Relaxed point defects in MgCd4O5 (R-3m)

Each is one defect in a periodic cell, named by the atoms that it adds and removes. Nearby atoms may have rearranged, and its site needn't be the most stable one. Unless it was free, the lattice is the bulk crystal's, which may come from another functional.

O in place of one Cd atom (Cd127Mg32O161, charge -1, atomic moments summing to 0.9 μB), loosely relaxed in r2SCAN+rVV10:
320
Lattice="-12.9362 0 0 -6.4681 -11.2031 0 -6.4681 3.7344 26.8817" pbc="T T T"
O -6.469 -11.199 -0.002
O -12.937 -5.596 -0.001
O -9.703 -5.596 -0.002
O -3.234 -5.596 -0.002
O -11.32 -2.796 -0.002
O -1.617 -2.797 -0.002
Mg -16.172 -9.331 1.157
Mg -12.936 -9.33 1.156
Mg -9.702 -9.331 1.157
Mg -6.468 -9.331 1.158
Mg -14.554 -6.527 1.156
Mg -11.319 -6.527 1.157
Mg -8.084 -6.528 1.157
Mg -4.853 -6.527 1.158
Mg -12.936 -3.727 1.159
Mg -9.702 -3.727 1.159
Mg -6.468 -3.729 1.158
Mg -3.234 -3.727 1.159
Mg -11.319 -0.928 1.157
Mg -8.086 -0.929 1.156
Mg -4.85 -0.929 1.156
Mg -1.617 -0.928 1.158
O -17.785 -10.263 2.253
O -14.552 -10.262 2.253
O -11.319 -10.261 2.252
O -8.085 -10.263 2.254
O -16.17 -7.459 2.253
O -12.936 -7.458 2.255
O -9.701 -7.459 2.253
O -6.468 -7.457 2.253
O -14.553 -4.66 2.259
O -11.318 -4.66 2.259
O -8.084 -4.66 2.256
O -4.851 -4.66 2.257
O -12.935 -1.861 2.256
O -9.7 -1.862 2.255
O -6.467 -1.863 2.25
O -3.234 -1.861 2.255
Cd -17.786 -8.389 3.69
Cd -14.555 -8.388 3.686
Cd -11.316 -8.388 3.686
Cd -8.085 -8.389 3.69
Cd -16.171 -5.593 3.694
Cd -12.936 -5.59 3.696
Cd -9.698 -5.593 3.695
Cd -6.468 -5.593 3.7
Cd -14.552 -2.792 3.695
Cd -11.318 -2.792 3.694
Cd -8.08 -2.796 3.694
Cd -4.853 -2.795 3.694
Cd -12.935 0.007 3.693
Cd -9.7 0.008 3.691
Cd -6.467 0.006 3.684
Cd -3.234 0.009 3.693
O -19.403 -9.318 5.056
O -16.163 -9.32 5.067
O -12.935 -9.318 5.063
O -9.707 -9.319 5.068
O -17.785 -6.52 5.08
O -14.554 -6.52 5.08
O -11.317 -6.52 5.08
O -8.085 -6.52 5.081
O -16.171 -3.728 5.08
O -12.935 -3.725 5.087
O -9.698 -3.729 5.08
O -6.466 -3.726 5.087
O -14.555 -0.925 5.073
O -11.314 -0.926 5.072
O -8.075 -0.928 5.067
O -4.858 -0.928 5.068
Cd -14.532 -10.251 6.46
Cd -11.338 -10.25 6.46
Cd -17.784 -10.239 6.461
Cd -8.085 -10.24 6.462
Cd -16.169 -7.454 6.482
Cd -12.936 -7.453 6.472
Cd -9.7 -7.453 6.482
Cd -6.467 -7.461 6.489
Cd -14.558 -4.651 6.482
Cd -11.312 -4.652 6.482
Cd -8.082 -4.661 6.494
Cd -4.849 -4.661 6.494
Cd -12.935 -1.851 6.485
Cd -9.693 -1.864 6.466
Cd -6.466 -1.858 6.488
Cd -3.241 -1.863 6.467
O -17.788 -8.381 7.847
O -8.083 -8.381 7.848
O -12.935 0.028 7.81
O -9.649 0.02 7.801
O -3.286 0.021 7.802
O -14.536 -8.379 7.859
O -11.336 -8.378 7.857
O -16.159 -5.587 7.881
O -12.935 -5.605 7.862
O -9.711 -5.587 7.881
O -6.467 -5.589 7.874
O -14.551 -2.778 7.876
O -11.319 -2.778 7.876
O -8.088 -2.788 7.872
O -4.845 -2.789 7.873
O -6.467 0.01 7.865
Cd -16.123 -9.283 9.242
Cd -9.75 -9.283 9.241
Cd -12.936 -3.784 9.231
Cd -14.66 -0.82 9.184
Cd -11.211 -0.821 9.184
Cd -19.404 -9.381 9.315
Cd -12.936 -9.333 9.278
Cd -17.789 -6.545 9.279
Cd -14.555 -6.516 9.287
Cd -11.316 -6.516 9.287
Cd -8.083 -6.545 9.279
Cd -16.163 -3.722 9.281
Cd -9.708 -3.721 9.281
Cd -6.467 -3.737 9.271
Cd -8.078 -0.922 9.28
Cd -4.856 -0.923 9.28
O -12.936 -1.724 10.26
O -14.668 0.999 10.53
O -11.204 0.998 10.531
O -19.404 -7.466 10.649
O -6.467 -1.879 10.645
O -12.935 -7.454 10.655
O -16.157 -7.438 10.668
O -9.713 -7.439 10.668
O -17.784 -4.661 10.656
O -8.088 -4.661 10.655
O -14.529 -4.606 10.687
O -11.343 -4.606 10.687
O -16.134 -1.871 10.657
O -9.735 -1.87 10.657
O -8.076 0.923 10.661
O -4.859 0.922 10.66
O -12.936 -1.357 11.619
Cd -20.963 -8.51 12.05
Cd -17.845 -8.508 12.049
Cd -16.042 -0.006 12.047
Cd -9.829 -0.005 12.048
Cd -14.566 -8.421 12.054
Cd -11.306 -8.422 12.054
Cd -19.405 -5.625 12.056
Cd -16.181 -5.624 12.06
Cd -12.936 -5.607 12.073
Cd -9.692 -5.624 12.06
Cd -17.788 -2.795 12.054
Cd -8.083 -2.795 12.054
Cd -6.468 0.001 12.055
Cd -14.619 -2.819 12.165
Cd -11.253 -2.819 12.166
O -21.024 -6.557 13.431
O -17.784 -6.558 13.431
O -19.404 -3.748 13.445
O -8.082 -0.939 13.422
O -4.853 -0.938 13.423
O -16.171 1.854 13.441
O -9.699 1.854 13.44
O -19.403 -9.27 13.527
O -14.554 -6.548 13.452
O -11.318 -6.549 13.453
O -16.207 -3.783 13.467
O -12.936 -3.775 13.48
O -9.665 -3.785 13.467
O -6.468 1.869 13.45
O -14.681 -1.019 13.578
O -11.189 -1.02 13.579
Cd -19.404 -7.474 14.849
Cd -16.184 -7.493 14.827
Cd -12.936 -7.481 14.836
Cd -9.687 -7.491 14.826
Cd -17.801 -4.704 14.838
Cd -8.071 -4.703 14.838
Cd -6.467 -1.872 14.818
Cd -12.935 -1.847 14.791
Cd -14.519 0.902 14.789
Cd -11.351 0.902 14.788
Cd -8.097 0.916 14.821
Cd -4.837 0.918 14.821
Cd -14.556 -4.686 14.859
Cd -11.317 -4.686 14.86
Cd -16.223 -1.895 14.891
Cd -9.648 -1.897 14.891
O -21.033 -8.42 16.248
O -17.776 -8.42 16.247
O -14.553 -8.413 16.23
O -11.319 -8.412 16.229
O -19.405 -5.618 16.247
O -16.176 -5.618 16.24
O -9.697 -5.618 16.241
O -17.805 -2.823 16.244
O -8.067 -2.822 16.245
O -12.936 -0.016 16.249
O -6.467 -0.013 16.225
O -12.937 -5.625 16.252
O -14.55 -2.825 16.254
O -11.322 -2.825 16.254
O -16.179 0.002 16.253
O -9.693 0.001 16.252
Cd -21.024 -6.556 17.625
Cd -17.785 -6.556 17.625
Cd -14.556 -6.551 17.622
Cd -11.318 -6.551 17.622
Cd -19.404 -3.75 17.631
Cd -16.168 -3.749 17.628
Cd -12.937 -3.741 17.622
Cd -9.704 -3.749 17.628
Cd -17.791 -0.937 17.624
Cd -14.553 -0.942 17.611
Cd -11.319 -0.942 17.61
Cd -8.08 -0.936 17.624
Cd -16.17 1.857 17.616
Cd -12.936 1.854 17.61
Cd -9.702 1.857 17.615
Cd -6.467 1.859 17.608
O -22.641 -7.476 19.026
O -19.405 -7.476 19.024
O -16.168 -7.477 19.026
O -12.936 -7.478 19.021
O -21.022 -4.677 19.021
O -17.787 -4.678 19.022
O -14.553 -4.679 19.027
O -11.32 -4.679 19.027
O -19.404 -1.873 19.02
O -16.173 -1.874 19.02
O -12.936 -1.872 19.025
O -9.699 -1.874 19.019
O -17.792 0.93 19.022
O -14.553 0.926 19.025
O -11.32 0.926 19.024
O -8.08 0.93 19.022
Cd -22.64 -5.607 20.406
Cd -19.405 -5.608 20.404
Cd -16.17 -5.607 20.406
Cd -12.937 -5.607 20.403
Cd -21.023 -2.804 20.403
Cd -17.787 -2.804 20.403
Cd -14.553 -2.803 20.401
Cd -11.321 -2.803 20.4
Cd -19.404 -0.002 20.404
Cd -16.17 -0.003 20.4
Cd -12.937 -0.004 20.4
Cd -9.703 -0.003 20.399
Cd -17.789 2.796 20.403
Cd -14.554 2.793 20.402
Cd -11.32 2.793 20.402
Cd -8.084 2.795 20.403
O -21.023 -6.537 21.802
O -17.789 -6.537 21.803
O -14.554 -6.538 21.804
O -11.321 -6.537 21.805
O -19.406 -3.736 21.801
O -16.172 -3.736 21.802
O -12.938 -3.736 21.803
O -9.703 -3.736 21.802
O -17.789 -0.935 21.802
O -14.556 -0.936 21.803
O -11.319 -0.936 21.802
O -8.086 -0.935 21.801
O -16.173 1.865 21.803
O -12.938 1.865 21.804
O -9.703 1.865 21.803
O -6.47 1.866 21.806
Cd -22.64 -7.469 23.185
Cd -19.406 -7.469 23.185
Cd -16.171 -7.469 23.185
Cd -12.938 -7.469 23.186
Cd -21.023 -4.668 23.185
Cd -17.789 -4.668 23.185
Cd -14.555 -4.668 23.185
Cd -11.321 -4.667 23.184
Cd -19.406 -1.867 23.185
Cd -16.172 -1.867 23.185
Cd -12.938 -1.867 23.184
Cd -9.704 -1.867 23.184
Cd -17.789 0.933 23.185
Cd -14.555 0.933 23.184
Cd -11.321 0.933 23.184
Cd -8.087 0.933 23.184
O -22.64 -5.6 24.622
O -19.406 -5.6 24.621
O -16.172 -5.6 24.622
O -12.938 -5.6 24.623
O -21.023 -2.799 24.622
O -17.79 -2.799 24.622
O -14.555 -2.799 24.622
O -11.321 -2.799 24.622
O -19.406 0.001 24.622
O -16.173 0.001 24.622
O -12.938 0.002 24.621
O -9.703 0.001 24.622
O -17.789 2.802 24.622
O -14.555 2.802 24.621
O -11.321 2.802 24.621
O -8.087 2.802 24.623
Mg -24.257 -6.532 25.719
Mg -21.022 -6.533 25.719
Mg -17.788 -6.533 25.718
Mg -14.554 -6.532 25.72
Mg -22.64 -3.731 25.719
Mg -19.406 -3.731 25.719
Mg -16.171 -3.731 25.719
Mg -12.937 -3.732 25.718
Mg -21.022 -0.929 25.719
Mg -17.788 -0.93 25.72
Mg -14.554 -0.93 25.718
Mg -11.32 -0.93 25.719
Mg -19.405 1.87 25.719
Mg -16.171 1.87 25.718
Mg -12.937 1.87 25.718
Mg -9.703 1.87 25.718
O -22.638 -7.465 26.878
O -19.405 -7.464 26.877
O -16.171 -7.465 26.878
O -21.022 -4.662 26.879
O -17.789 -4.663 26.879
O -14.554 -4.663 26.879
O -11.319 -4.663 26.879
O -12.937 -1.861 26.879
O -14.555 0.937 26.877
O -11.319 0.938 26.878

Mg in place of one O atom (Cd128Mg33O159, charge +2), relaxed in r2SCAN+rVV10:
320
Lattice="-12.9362 0 0 -6.4681 -11.2031 0 -6.4681 3.7344 26.8817" pbc="T T T"
O -6.465 -5.609 0.001
O -12.933 -0.009 -0.002
Mg -16.167 -9.332 1.127
Mg -12.932 -9.343 1.135
Mg -9.698 -9.335 1.129
Mg -6.464 -9.324 1.12
Mg -14.562 -6.55 1.123
Mg -11.304 -6.552 1.124
Mg -8.08 -6.541 1.138
Mg -4.85 -6.54 1.138
Mg -12.933 -3.759 1.113
Mg -9.678 -3.755 1.113
Mg -3.249 -3.754 1.114
Mg -6.464 -3.742 1.139
Mg -11.305 -0.931 1.115
Mg -8.072 -0.942 1.128
Mg -4.854 -0.941 1.129
Mg -1.623 -0.932 1.116
O -17.774 -10.259 2.241
O -14.543 -10.269 2.25
O -8.089 -10.261 2.244
O -12.931 -7.495 2.241
O -14.56 -4.697 2.229
O -11.302 -4.698 2.228
O -9.678 -1.868 2.236
O -3.246 -1.867 2.239
O -11.318 -10.271 2.252
O -16.168 -7.474 2.259
O -9.695 -7.476 2.26
O -6.464 -7.476 2.273
O -8.083 -4.671 2.271
O -4.846 -4.671 2.269
O -12.931 -1.88 2.277
O -6.463 -1.872 2.26
Cd -12.931 -5.68 3.623
Cd -14.604 -2.844 3.576
Cd -11.256 -2.844 3.57
Cd -12.93 0.049 3.597
Cd -9.665 0.015 3.642
Cd -3.256 0.011 3.648
Cd -17.781 -8.398 3.68
Cd -14.56 -8.41 3.676
Cd -11.301 -8.413 3.677
Cd -8.082 -8.397 3.681
Cd -16.17 -5.61 3.681
Cd -9.694 -5.61 3.681
Cd -6.464 -5.601 3.686
Cd -8.074 -2.801 3.681
Cd -4.854 -2.801 3.681
Cd -6.462 -0.005 3.673
O -12.93 -3.881 4.961
O -14.59 -0.901 5.019
O -11.258 -0.89 5.006
O -19.4 -9.361 5.113
O -16.189 -9.342 5.098
O -12.931 -9.333 5.065
O -9.671 -9.348 5.101
O -17.786 -6.533 5.097
O -14.562 -6.545 5.084
O -11.301 -6.548 5.083
O -8.081 -6.532 5.098
O -16.144 -3.718 5.094
O -9.727 -3.716 5.099
O -6.466 -3.729 5.098
O -8.079 -0.932 5.086
O -4.844 -0.932 5.087
Cd -12.915 -1.98 5.907
Cd -14.541 -10.249 6.449
Cd -12.934 -7.464 6.45
Cd -17.796 -10.283 6.468
Cd -11.322 -10.251 6.452
Cd -8.064 -10.284 6.47
Cd -16.175 -7.463 6.472
Cd -9.69 -7.463 6.471
Cd -6.465 -7.458 6.478
Cd -14.554 -4.671 6.46
Cd -11.314 -4.674 6.459
Cd -8.084 -4.656 6.474
Cd -4.848 -4.656 6.474
Cd -6.466 -1.864 6.465
Cd -3.235 -1.851 6.463
Cd -9.694 -1.847 6.462
O -12.931 -5.58 7.849
O -14.458 -2.664 7.837
O -11.459 -2.616 7.823
O -6.466 0.025 7.849
O -17.806 -8.441 7.885
O -14.543 -8.381 7.858
O -11.323 -8.382 7.856
O -8.064 -8.434 7.886
O -16.154 -5.568 7.881
O -9.719 -5.56 7.882
O -6.469 -5.589 7.872
O -8.117 -2.776 7.894
O -4.83 -2.776 7.892
O -9.698 0.038 7.858
O -3.225 0.033 7.858
Mg -12.979 -1.533 8.322
Cd -19.402 -9.342 9.291
Cd -16.136 -9.256 9.269
Cd -12.933 -9.314 9.264
Cd -9.734 -9.247 9.269
Cd -17.791 -6.521 9.27
Cd -14.563 -6.536 9.265
Cd -11.309 -6.533 9.265
Cd -8.078 -6.519 9.272
Cd -12.936 -3.91 9.349
Cd -16.174 -3.723 9.27
Cd -9.695 -3.724 9.275
Cd -6.468 -3.738 9.278
Cd -8.011 -0.923 9.268
Cd -4.934 -0.929 9.268
Cd -14.975 -0.751 9.546
Cd -10.933 -0.777 9.505
O -12.957 -1.685 10.282
O -19.403 -7.469 10.647
O -12.934 -7.442 10.643
O -8.097 0.929 10.644
O -4.825 0.924 10.641
O -16.161 -7.435 10.669
O -9.713 -7.428 10.669
O -17.789 -4.666 10.662
O -8.083 -4.664 10.665
O -14.57 -4.633 10.682
O -11.299 -4.623 10.678
O -6.474 -1.865 10.68
O -14.558 1.04 10.732
O -11.307 1.02 10.72
O -16.263 -1.93 10.773
O -9.625 -1.919 10.759
Cd -17.786 -8.352 12.1
Cd -14.551 -8.382 12.066
Cd -11.321 -8.382 12.066
Cd -21.024 -8.345 12.106
Cd -19.405 -5.601 12.068
Cd -16.184 -5.586 12.083
Cd -12.937 -5.611 12.09
Cd -9.692 -5.584 12.085
Cd -17.833 -2.826 12.123
Cd -14.571 -2.799 12.09
Cd -11.304 -2.797 12.09
Cd -8.05 -2.821 12.118
Cd -12.936 0.032 12.069
Cd -6.469 0.009 12.074
Cd -16.232 0.047 12.166
Cd -9.649 0.045 12.151
O -12.936 -9.324 13.424
O -14.554 -6.518 13.448
O -11.322 -6.515 13.447
O -12.937 -3.693 13.395
O -14.545 -0.924 13.394
O -11.332 -0.927 13.395
O -19.404 -9.321 13.463
O -16.162 -9.305 13.468
O -9.715 -9.301 13.473
O -17.793 -6.515 13.463
O -8.084 -6.513 13.465
O -19.408 -3.746 13.486
O -16.171 -3.729 13.474
O -9.705 -3.728 13.473
O -8.072 -0.927 13.476
O -4.873 -0.927 13.48
Cd -12.938 -1.849 14.846
Cd -19.406 -7.455 14.87
Cd -12.938 -7.461 14.852
Cd -16.168 -7.45 14.867
Cd -9.708 -7.448 14.87
Cd -17.787 -4.665 14.88
Cd -14.553 -4.659 14.857
Cd -11.324 -4.657 14.858
Cd -8.09 -4.663 14.88
Cd -16.173 -1.86 14.863
Cd -9.704 -1.858 14.862
Cd -6.472 -1.862 14.886
Cd -14.552 0.951 14.858
Cd -11.322 0.951 14.855
Cd -8.075 0.952 14.869
Cd -4.866 0.953 14.873
O -21.026 -8.392 16.239
O -17.787 -8.392 16.238
O -14.549 -8.39 16.234
O -11.328 -8.389 16.236
O -19.407 -5.595 16.249
O -16.166 -5.594 16.244
O -12.938 -5.585 16.219
O -9.711 -5.593 16.244
O -17.786 -2.792 16.247
O -14.548 -2.788 16.218
O -11.328 -2.788 16.218
O -8.092 -2.792 16.247
O -16.165 0.008 16.219
O -12.937 0.006 16.219
O -9.711 0.008 16.219
O -6.471 0.013 16.246
Cd -21.024 -6.53 17.644
Cd -17.788 -6.531 17.643
Cd -14.551 -6.528 17.636
Cd -11.325 -6.528 17.637
Cd -19.407 -3.728 17.645
Cd -16.168 -3.727 17.637
Cd -12.938 -3.726 17.63
Cd -9.708 -3.727 17.638
Cd -17.786 -0.926 17.639
Cd -14.553 -0.926 17.63
Cd -11.322 -0.926 17.63
Cd -8.091 -0.925 17.639
Cd -16.172 1.874 17.634
Cd -12.937 1.874 17.634
Cd -9.704 1.874 17.632
Cd -6.47 1.877 17.644
O -22.642 -7.467 19.016
O -19.405 -7.467 19.018
O -16.169 -7.467 19.016
O -12.938 -7.462 19.015
O -21.025 -4.664 19.019
O -17.787 -4.664 19.018
O -14.552 -4.663 19.01
O -11.324 -4.662 19.01
O -19.406 -1.861 19.017
O -16.168 -1.862 19.01
O -12.938 -1.863 19.007
O -9.707 -1.862 19.011
O -17.786 0.937 19.012
O -14.554 0.936 19.008
O -11.321 0.936 19.008
O -8.09 0.938 19.013
Cd -22.641 -5.601 20.407
Cd -19.405 -5.601 20.409
Cd -16.17 -5.601 20.407
Cd -12.938 -5.6 20.406
Cd -21.023 -2.799 20.407
Cd -17.788 -2.799 20.406
Cd -14.554 -2.8 20.403
Cd -11.322 -2.799 20.403
Cd -19.406 0.001 20.406
Cd -16.17 0.002 20.405
Cd -12.937 0.002 20.402
Cd -9.705 0.002 20.405
Cd -17.788 2.802 20.407
Cd -14.555 2.801 20.406
Cd -11.32 2.801 20.406
Cd -8.087 2.802 20.407
O -21.023 -6.537 21.796
O -17.788 -6.537 21.796
O -14.554 -6.537 21.794
O -11.321 -6.537 21.794
O -19.405 -3.735 21.796
O -16.17 -3.736 21.792
O -12.937 -3.736 21.79
O -9.705 -3.735 21.792
O -17.787 -0.934 21.793
O -14.554 -0.934 21.79
O -11.32 -0.934 21.79
O -8.087 -0.934 21.793
O -16.171 1.865 21.794
O -12.937 1.865 21.793
O -9.703 1.866 21.795
O -6.469 1.865 21.792
Cd -22.638 -7.472 23.178
Cd -19.405 -7.473 23.179
Cd -16.171 -7.472 23.178
Cd -12.937 -7.473 23.178
Cd -21.022 -4.671 23.178
Cd -17.788 -4.671 23.178
Cd -14.553 -4.672 23.176
Cd -11.321 -4.672 23.175
Cd -19.405 -1.871 23.177
Cd -16.17 -1.871 23.175
Cd -12.937 -1.871 23.171
Cd -9.704 -1.87 23.175
Cd -17.787 0.93 23.178
Cd -14.553 0.929 23.176
Cd -11.32 0.929 23.177
Cd -8.086 0.93 23.177
O -22.64 -5.606 24.612
O -19.404 -5.607 24.615
O -16.168 -5.607 24.613
O -12.936 -5.61 24.614
O -21.023 -2.806 24.611
O -17.784 -2.807 24.611
O -14.548 -2.807 24.608
O -11.322 -2.807 24.609
O -19.403 -0.007 24.613
O -16.169 -0.007 24.614
O -12.935 -0.01 24.61
O -9.701 -0.007 24.613
O -17.787 2.794 24.614
O -14.552 2.793 24.614
O -11.319 2.793 24.614
O -8.084 2.794 24.614
Mg -24.253 -6.539 25.696
Mg -21.021 -6.54 25.702
Mg -17.785 -6.54 25.701
Mg -14.552 -6.539 25.698
Mg -22.644 -3.738 25.696
Mg -19.403 -3.74 25.7
Mg -16.162 -3.739 25.697
Mg -12.934 -3.738 25.698
Mg -21.022 -0.943 25.695
Mg -17.784 -0.943 25.695
Mg -14.545 -0.945 25.696
Mg -11.323 -0.944 25.697
Mg -19.403 1.86 25.699
Mg -16.166 1.861 25.697
Mg -12.934 1.855 25.699
Mg -9.702 1.861 25.698
O -21.024 -4.673 26.872
O -17.779 -4.673 26.872
O -14.546 -4.669 26.873
O -11.321 -4.667 26.873
O -19.402 -1.878 26.867
O -16.155 -1.878 26.87
O -9.711 -1.876 26.87
O -21.018 0.927 26.877
O -17.784 0.927 26.877
O -14.545 0.92 26.873
O -11.32 0.921 26.873
O -16.166 3.73 26.871
O -12.933 3.725 26.876
O -9.7 3.73 26.871
